Relaxed surfaces of Tl2Ni3F8 (R-3m)

Miller indices refer to the conventional cell with roughly a = 6.1 Å, c = 19.4 Å. A slab's termination, or an adsorbate's site, needn't be the most stable one. Unless it was free, the lattice is the bulk crystal's, which may come from another functional.

A (0001) slab (16 F, 6 Ni and 4 Tl atoms, net moment 12 μB), relaxed in r2SCAN+U:
26
Lattice="6.137 0 0 -3.0685 5.3148 0 0 0 26.216" pbc="T T F"
Tl 0 0 7.302
F 1.65 0.953 8.843
F 4.487 0.953 8.843
F 3.068 3.41 8.843
F 0 3.543 8.825
Ni -1.534 2.658 9.881
Ni 1.534 2.658 9.881
Ni 0 5.314 9.881
F 3.068 1.772 10.938
F 0 1.928 10.937
F -1.399 4.351 10.937
F 1.399 4.351 10.937
Tl 0 0 12.565
Tl 0 3.543 13.651
F 0 1.615 15.279
F 3.068 1.772 15.278
F -1.67 4.507 15.279
F 1.67 4.507 15.279
Ni 1.534 0.885 16.335
Ni 4.603 0.885 16.335
Ni 3.068 3.544 16.335
F 0 0 17.391
F 3.068 0.133 17.373
F 1.65 2.591 17.373
F 4.487 2.591 17.373
Tl 0 3.543 18.914

A (02-21) slab (32 F, 12 Ni and 8 Tl atoms, net moment 24 μB), relaxed in r2SCAN+U:
52
Lattice="6.137 0 0 -3.0685 13.0339 0 0 0 24.4929" pbc="T T F"
F 1.46 5.69 7.192
F 4.677 5.69 7.192
F 3.068 11.761 7.412
Tl 3.068 3.869 7.574
Tl 3.068 7.746 7.557
F 0 11.525 7.556
Ni 0 6.195 8.353
Ni -1.521 12.457 8.368
Ni 1.521 12.457 8.368
F 3.068 0.629 8.865
F 0 0.499 9.268
F -1.4 7.123 9.43
F 1.4 7.123 9.43
F 0 4.855 9.848
F 3.068 4.868 9.929
F -1.658 11.416 10.001
F 1.658 11.416 10.001
Tl 0 9.564 10.561
Ni 1.536 5.757 10.904
Ni 4.601 5.757 10.904
Ni 3.068 12.384 11.008
Tl 3.068 1.993 11.103
F 0 6.646 11.803
F 3.068 6.643 11.905
F 1.381 0.311 12.113
F 4.756 0.311 12.113
F 1.688 4.4 12.38
F 4.449 4.4 12.38
F 3.068 11.102 12.588
F 0 11.098 12.69
Tl 0 2.718 13.39
Ni 3.068 5.361 13.485
Ni -1.536 11.988 13.589
Ni 1.536 11.988 13.589
Tl 0 8.181 13.932
F 1.658 6.328 14.492
F 4.479 6.328 14.492
F 0 12.89 14.645
F 3.068 12.877 14.564
F -1.4 10.622 15.063
F 1.4 10.622 15.063
F 3.068 4.212 15.225
F 0 4.082 15.628
Ni 1.521 5.288 16.125
Ni 4.616 5.288 16.125
Ni 0 11.55 16.14
Tl 0 0.842 16.919
F 0 6.22 16.937
Tl 3.068 9.999 16.936
F 3.068 5.984 17.081
F -1.46 12.055 17.301
F 1.46 12.055 17.301

A (20-25) slab (40 F, 15 Ni and 10 Tl atoms, net moment 30 μB), relaxed in r2SCAN+U with the first 28 atoms held:
65
Lattice="6.137 0 0 -3.0685 15.6591 0 0 0 27.0029" pbc="T T F"
F -1.669 10.745 11.107
F 1.669 10.745 11.107
Tl 3.068 5.216 11.583
Tl 0 7.123 12.423
F 1.4 1.594 12.899
F 4.737 1.594 12.899
F 3.068 9.46 12.968
Ni 0 3.006 13.099
F 0 9.555 13.091
Ni -1.534 10.836 13.099
Ni 1.534 10.836 13.099
F 3.068 12.117 13.106
F 0 12.212 13.229
F 1.4 4.419 13.298
F 4.737 4.419 13.298
Tl 3.068 14.549 13.774
Tl 3.068 0.797 14.614
F -1.4 10.927 15.091
F 1.4 10.927 15.091
F 0 3.134 15.16
F 3.068 3.229 15.282
Ni 1.534 4.51 15.29
Ni 4.603 4.51 15.29
F 0 5.79 15.297
Ni 0 12.339 15.29
F 3.068 5.886 15.42
F -1.4 13.752 15.489
F 1.4 13.752 15.489
Tl 0 0.419 7.293
F -1.445 14.434 8.425
F 1.445 14.434 8.425
F 1.669 1.403 8.929
F 4.468 1.403 8.929
Ni 0 15.649 8.856
Tl 0 9.686 9.462
Tl 3.068 13.431 10.087
F 1.623 8.087 10.647
F 4.514 8.087 10.647
F 0 0.238 10.872
F 3.068 0.16 10.857
Ni 1.529 1.544 10.909
Ni 4.608 1.544 10.909
F 3.068 2.825 10.956
Ni 3.068 9.322 11.001
F 0 2.913 11.06
Tl 0 8.269 15.875
Tl 3.068 10.224 17.011
F 1.638 4.631 17.288
F 4.499 4.631 17.288
Ni 3.068 5.999 17.442
F 0 12.528 17.358
Ni -1.547 13.913 17.431
Ni 1.547 13.913 17.431
F 1.687 7.448 17.589
F 4.45 7.448 17.589
F 3.068 15.141 17.56
F 3.068 12.654 17.705
F 0 15.059 17.738
Tl 0 3.77 18.903
F 3.068 6.174 19.497
Ni 1.516 7.533 19.534
Ni 4.621 7.533 19.534
F 0 6.243 19.739
F 0 8.753 19.677
F 3.068 8.691 19.831

A (10-17) slab (40 F, 15 Ni and 10 Tl atoms, net moment 30 μB), relaxed in r2SCAN+U with the first 33 atoms held:
65
Lattice="6.137 0 0 -3.0685 13.9812 0 0 0 28.9712" pbc="T T F"
F 1.4 6.054 11.543
F 4.737 6.054 11.543
Ni 0 4.714 12.031
Tl 3.068 12.744 11.954
Tl 0 10.666 12.109
F 1.4 3.374 12.519
F 4.737 3.374 12.519
F 0 8.205 12.663
F 3.068 8.347 12.726
Ni -1.534 7.071 13.258
Ni 1.534 7.071 13.258
F 0 5.796 13.79
F 3.068 5.937 13.854
F -1.669 10.769 13.997
F 1.669 10.769 13.997
Tl 3.068 3.477 14.408
Ni 3.068 9.428 14.486
Tl 0 1.399 14.563
F -1.669 8.088 14.974
F 1.669 8.088 14.974
F 3.068 12.919 15.117
F 0 13.061 15.181
Ni -1.534 11.785 15.713
Ni 1.534 11.785 15.713
F 3.068 10.51 16.245
F 0 10.651 16.308
F 1.669 1.501 16.452
F 4.468 1.501 16.452
Ni 3.068 0.161 16.94
Tl 0 8.191 16.862
Tl 3.068 6.113 17.017
F -1.4 12.802 17.428
F 1.4 12.802 17.428
Tl 3.068 13.624 8.194
F 1.669 1.293 9.129
F 4.468 1.293 9.129
Tl 3.068 5.934 9.736
Ni 3.068 0.033 9.755
F -1.43 12.727 9.999
F 1.43 12.727 9.999
F 3.068 3.519 10.228
F 0 3.648 10.277
Ni 1.529 2.387 10.796
Ni 4.608 2.387 10.796
F 3.068 1.139 11.422
F 0 1.222 11.373
F 3.068 3.637 17.611
F 0 3.753 17.665
Ni 1.535 2.475 18.182
Ni 4.602 2.475 18.182
F 3.068 1.22 18.709
F 0 1.33 18.744
F 1.395 6.123 18.936
F 4.741 6.123 18.936
Tl 3.068 12.845 19.228
Ni 0 4.777 19.425
F 1.423 3.477 19.918
F 4.714 3.477 19.918
F 3.068 8.254 20.243
F 0 8.265 20.42
Ni -1.547 7.094 20.623
Ni 1.547 7.094 20.623
F 0 5.844 21.196
F 3.068 6.027 21.39
Tl 3.068 3.512 21.717

A (10-14) slab (24 F, 9 Ni and 6 Tl atoms, net moment 18 μB), relaxed in r2SCAN+U with the first 20 atoms held:
39
Lattice="6.137 0 0 0 9.5866 0 0 0 25.615" pbc="T T F"
F 0 3.334 10.783
Tl 3.068 5.733 10.779
Ni 1.534 1.964 10.971
Ni 4.603 1.964 10.971
F 3.068 0.595 11.158
Tl 0 7.782 11.162
F 0 0.716 11.256
F 1.4 5.349 12.631
F 4.737 5.349 12.631
Ni 0 3.929 12.76
F 1.4 2.508 12.889
F 4.737 2.508 12.889
F 0 7.142 14.265
Tl 0 0.076 14.359
F 3.068 7.262 14.362
Ni 1.534 5.893 14.55
Ni 4.603 5.893 14.55
Tl 3.068 2.124 14.741
F 0 4.524 14.738
F 3.068 4.644 14.836
Tl 0 9.576 7.721
F 1.654 1.346 9.061
F 4.483 1.346 9.061
F 1.632 8.249 9.244
F 4.504 8.249 9.244
Ni 3.068 9.555 9.288
F 3.068 3.209 10.705
F 1.675 9.234 16.217
F 4.462 9.234 16.217
Ni 3.068 7.799 16.339
F 1.634 6.433 16.471
F 4.503 6.433 16.471
Ni 1.518 0.12 18.108
Ni 4.619 0.12 18.108
F 0 1.349 18.055
F 3.068 1.305 18.222
Tl 0 5.907 18.229
F 3.068 8.357 18.323
F 0 8.476 18.554

A (21-31) slab (48 F, 18 Ni and 12 Tl atoms, net moment 36 μB), relaxed in r2SCAN+U with the first 32 atoms held:
78
Lattice="7.3648 0 0 -0.306 14.3107 0 0 0 27.8073" pbc="T T F"
Ni 0 0.658 11.537
Ni 3.529 7.813 11.537
F 1.477 13.95 11.761
F 5.267 6.886 11.878
F 0.402 11.573 12.283
Tl 4.6 11.677 12.26
Ni 6.086 3.262 12.536
F 4.349 4.247 12.458
F 0.459 2.277 12.615
Tl -0.098 9.158 12.813
F 4.1 9.262 12.79
F 6.6 13.95 13.194
F 3.025 6.885 13.312
Ni 4.808 5.867 13.535
Ni 0.972 13.022 13.535
F 6.59 4.848 13.759
F 2.71 12.095 13.876
F 5.516 2.471 14.281
Tl 2.349 2.575 14.258
Ni 3.529 8.471 14.534
F 1.792 9.456 14.456
F 5.267 7.486 14.613
Tl 5.016 0.057 14.811
F 1.849 0.16 14.788
F 4.349 4.848 15.192
F 0.468 12.094 15.31
Ni 6.086 3.92 15.533
Ni 2.251 11.076 15.533
F 4.033 10.057 15.757
F 0.459 2.993 15.875
F 2.959 7.68 16.279
Tl 7.157 7.784 16.256
F 6.981 12.401 6.906
Ni 1.098 11.694 7.721
F 2.645 10.586 7.859
Tl 2.536 1.445 8.29
Tl 5.011 12.724 8.507
F 5.031 0.934 8.601
F 1.669 13.195 8.814
F 4.124 3.366 9.343
F 0.545 10.762 9.378
Tl 5.366 5.998 9.492
Ni 5.763 2.366 9.687
Ni 2.388 9.812 9.66
F 0.259 1.635 9.806
F 4.064 8.89 9.922
F 3.068 6.316 10.33
F 6.619 13.335 10.426
F 2.754 11.476 10.617
Ni 0.997 12.401 10.573
F 6.486 3.944 10.687
Tl 2.208 4.139 10.974
F 1.764 8.712 11.133
F 5.521 1.576 11.497
F 6.782 0.369 16.582
Ni 0.909 13.635 16.603
F 2.699 12.669 16.667
F 6.703 5.359 16.761
Tl 2.483 5.197 16.987
F 1.836 10.057 17.237
F 5.641 3 17.35
Ni 0.086 1.986 17.494
Ni 3.568 9.123 17.485
F 1.705 0.948 17.633
F 5.3 8.186 17.83
F 0.009 12.658 18.078
Tl 4.714 13.086 18.287
Ni 6.214 4.592 18.496
F 4.411 5.418 18.642
F 0.404 3.455 18.744
F 4.269 10.546 18.754
Tl 0.235 10.482 19.196
F 3.13 8.104 19.258
Ni 4.963 7.133 19.437
F 6.622 6.143 19.606
Ni 3.669 9.655 20.378
F 5.207 8.586 20.726
F 2.231 10.713 20.774

A (21-37) slab (56 F, 21 Ni and 14 Tl atoms, net moment 42 μB), relaxed in r2SCAN+U with the first 40 atoms held:
91
Lattice="11.3826 0 0 0.198 11.3809 0 0 0 27.8191" pbc="T T F"
F 7.83 6.779 11.465
F 2.155 1.116 11.565
F 3.804 10.266 11.56
F 9.323 4.36 11.702
Ni 4.136 0.755 12.025
Tl 3.443 4.77 11.974
Tl 5.027 8.122 12.077
F 10.529 8.532 12.349
F 6.116 0.395 12.486
F 4.666 2.625 12.491
F 0.64 6.112 12.586
Ni 6.617 2.367 12.838
Ni 1.025 8.057 12.838
F 1.411 10.002 13.09
F 8.569 2.108 13.185
F 7.119 4.339 13.191
F 2.904 7.583 13.328
Tl 8.406 7.993 13.6
Ni 9.099 3.978 13.651
Tl 9.99 11.345 13.702
F 3.912 0.374 13.974
F 11.08 3.618 14.111
F 9.629 5.848 14.117
F 5.603 9.335 14.212
Ni 0.198 5.59 14.464
Ni 5.988 11.28 14.464
F 6.176 1.844 14.716
F 2.149 5.331 14.811
F 0.699 7.562 14.816
F 7.867 10.806 14.953
Tl 1.987 11.215 15.225
Tl 3.372 3.187 15.328
Ni 2.68 7.201 15.277
F 8.875 3.597 15.6
F 4.66 6.841 15.737
F 3.21 9.071 15.742
F 10.368 1.177 15.837
Ni 10.753 3.122 16.089
Ni 5.161 8.813 16.089
F 11.139 5.067 16.342
Tl 0.399 0.076 7.448
F 8.321 7.981 7.854
F 9.117 0.149 8.095
Ni 9.038 9.693 8.222
F 10.922 9.325 8.451
Tl 5.433 3.349 8.982
F 0.59 2.008 9.08
F 7.977 5.303 9.332
F 2.248 11.127 9.308
Ni 8.402 7.165 9.643
Ni 2.416 1.674 9.694
F 2.903 3.546 9.789
F 10.329 7.055 9.904
F 4.315 1.253 10.083
F 8.764 9.188 10.102
Tl 9.594 1.602 10.276
Tl 11.462 4.877 10.397
Ni 10.81 8.911 10.426
F 5.55 5.17 10.757
F 11.28 10.807 10.818
F 7.056 2.85 10.935
F 1.376 8.561 10.873
Ni 7.442 4.818 11.202
Ni 1.863 10.528 11.192
F 5.647 10.779 16.435
F 7.118 8.533 16.452
F 1.238 2.641 16.607
Tl 6.816 3.079 16.874
Ni 7.626 10.446 16.925
F 2.398 6.802 17.198
F 9.569 10.147 17.316
F 7.971 0.924 17.487
F 3.871 4.408 17.521
Ni 9.901 0.617 17.649
Ni 4.258 6.367 17.671
F 4.751 8.263 17.981
F 10.375 2.607 18.059
F 6.083 5.84 18.345
Tl 0.293 6.372 18.339
F 0.326 0.434 18.377
Ni 0.944 2.273 18.505
Tl 8.104 7.649 18.554
F 7.18 9.922 18.804
F 2.786 2.086 19.139
F 1.318 4.148 19.106
Ni 3.268 3.954 19.322
F 3.637 5.972 19.637
Tl 5.082 9.706 19.958
F 5.011 3.895 20.247
Ni 5.513 5.729 20.187
F 6.188 7.39 20.665
